Relaxed surfaces of GeMnCo2 (Fm-3m)

Miller indices refer to the conventional cell with roughly a = 5.7 Å. A slab's termination, or an adsorbate's site, needn't be the most stable one. Unless it was free, the lattice is the bulk crystal's, which may come from another functional.

A (110) slab (10 Co, 5 Ge and 5 Mn atoms, net moment 25.1 μB), relaxed in RPBE:
20
Lattice="4.0873 0 0 0 5.7803 0 0 0 22.4546" pbc="T T F"
Ge 0 0 7.087
Mn 0 2.89 7.064
Co 2.044 1.374 7.243
Co 2.044 4.407 7.243
Mn 2.044 0 9.215
Co 0 1.443 9.191
Ge 2.044 2.89 9.159
Co 0 4.338 9.191
Ge 0 0 11.227
Co 2.044 1.46 11.227
Mn 0 2.89 11.227
Co 2.044 4.321 11.227
Mn 2.044 0 13.24
Co 0 1.443 13.263
Ge 2.044 2.89 13.296
Co 0 4.338 13.263
Co 2.044 1.374 15.211
Co 2.044 4.407 15.211
Ge 0 0 15.367
Mn 0 2.89 15.391

A (110) slab with H added as an adsorbate (20 Co, 10 Ge, 1 H and 10 Mn atoms, net moment 49.6 μB), relaxed in RPBE with the first 24 atoms held:
41
Lattice="4.0873 5.7803 0 -4.0873 5.7803 0 0 0 22.4546" pbc="T T F"
Ge 0 0 5.837
Mn 0 2.89 5.814
Ge 0 5.78 5.837
Mn 0 8.67 5.814
Co -2.044 4.407 5.993
Co 2.044 4.407 5.993
Co -2.044 7.154 5.993
Co 2.044 7.154 5.993
Co 0 1.443 7.941
Ge -2.044 2.89 7.909
Ge 2.044 2.89 7.909
Co 0 4.338 7.941
Co 0 7.223 7.941
Co 0 10.118 7.941
Mn -2.044 5.78 7.965
Mn 2.044 5.78 7.965
Ge 0 0 9.977
Mn 0 2.89 9.977
Co -2.044 4.321 9.977
Co 2.044 4.321 9.977
Ge 0 5.78 9.977
Co -2.044 7.24 9.977
Co 2.044 7.24 9.977
Mn 0 8.67 9.977
Co -0.004 1.445 12.017
Ge 2.043 2.89 12.011
Co -0.004 4.335 12.017
Mn -2.045 5.79 11.989
Mn 2.043 5.771 11.989
Co 0.002 7.225 12.017
Co 0.002 10.116 12.017
Ge 2.043 8.67 12.061
Co -2.045 4.438 13.956
Co 2.042 4.377 13.97
Co 2.042 7.123 13.956
Co -2.045 7.183 13.97
Ge -0.001 5.78 14.125
Ge 4.086 5.78 14.125
Mn -0.026 2.89 14.17
Mn 0.023 8.67 14.169
H 2.038 2.89 14.891

A (110) slab with N added as an adsorbate (20 Co, 10 Ge, 10 Mn and 1 N atoms, net moment 48.9 μB), relaxed in RPBE with the first 24 atoms held:
41
Lattice="4.0873 5.7803 0 -4.0873 5.7803 0 0 0 22.4546" pbc="T T F"
Ge 0 0 5.837
Mn 0 2.89 5.814
Ge 0 5.78 5.837
Mn 0 8.67 5.814
Co -2.044 4.407 5.993
Co 2.044 4.407 5.993
Co -2.044 7.154 5.993
Co 2.044 7.154 5.993
Co 0 1.443 7.941
Ge -2.044 2.89 7.909
Ge 2.044 2.89 7.909
Co 0 4.338 7.941
Co 0 7.223 7.941
Co 0 10.118 7.941
Mn -2.044 5.78 7.965
Mn 2.044 5.78 7.965
Ge 0 0 9.977
Mn 0 2.89 9.977
Co -2.044 4.321 9.977
Co 2.044 4.321 9.977
Ge 0 5.78 9.977
Co -2.044 7.24 9.977
Co 2.044 7.24 9.977
Mn 0 8.67 9.977
Co 0.036 1.459 12.048
Ge -2.044 2.89 12.038
Ge 2.044 2.89 11.968
Co 0.036 4.322 12.048
Mn -2.044 5.735 11.999
Mn 2.044 5.825 11.999
Co -0.036 7.239 12.048
Co -0.036 10.102 12.048
Co -2.044 4.315 13.972
Co 2.044 7.246 13.972
Ge 0 0 14.115
Co 2.044 4.548 14.06
Ge 0 5.78 14.115
Co -2.044 7.012 14.06
Mn 0.094 2.89 14.233
Mn -0.094 8.67 14.233
N 2.044 2.89 14.747

A (110) slab (20 Co, 10 Ge and 10 Mn atoms, net moment 50.1 μB), relaxed in RPBE with the first 24 atoms held:
40
Lattice="4.0873 5.7803 0 -4.0873 5.7803 0 0 0 22.4546" pbc="T T F"
Ge 0 0 5.837
Mn 0 2.89 5.814
Ge 0 5.78 5.837
Mn 0 8.67 5.814
Co -2.044 4.407 5.993
Co 2.044 4.407 5.993
Co -2.044 7.154 5.993
Co 2.044 7.154 5.993
Co 0 1.443 7.941
Ge -2.044 2.89 7.909
Ge 2.044 2.89 7.909
Co 0 4.338 7.941
Co 0 7.223 7.941
Co 0 10.118 7.941
Mn -2.044 5.78 7.965
Mn 2.044 5.78 7.965
Ge 0 0 9.977
Mn 0 2.89 9.977
Co -2.044 4.321 9.977
Co 2.044 4.321 9.977
Ge 0 5.78 9.977
Co -2.044 7.24 9.977
Co 2.044 7.24 9.977
Mn 0 8.67 9.977
Co 0 1.443 12.014
Ge -2.044 2.89 12.045
Ge 2.044 2.89 12.045
Co 0 4.337 12.014
Mn -2.044 5.781 11.989
Mn 2.044 5.78 11.989
Co 0 7.223 12.014
Co 0 10.118 12.014
Co -2.044 4.408 13.96
Co 2.044 4.407 13.961
Co -2.044 7.154 13.961
Co 2.044 7.153 13.96
Ge 0 0 14.118
Mn -0.001 2.89 14.139
Ge 0 5.78 14.118
Mn 0.001 8.67 14.139
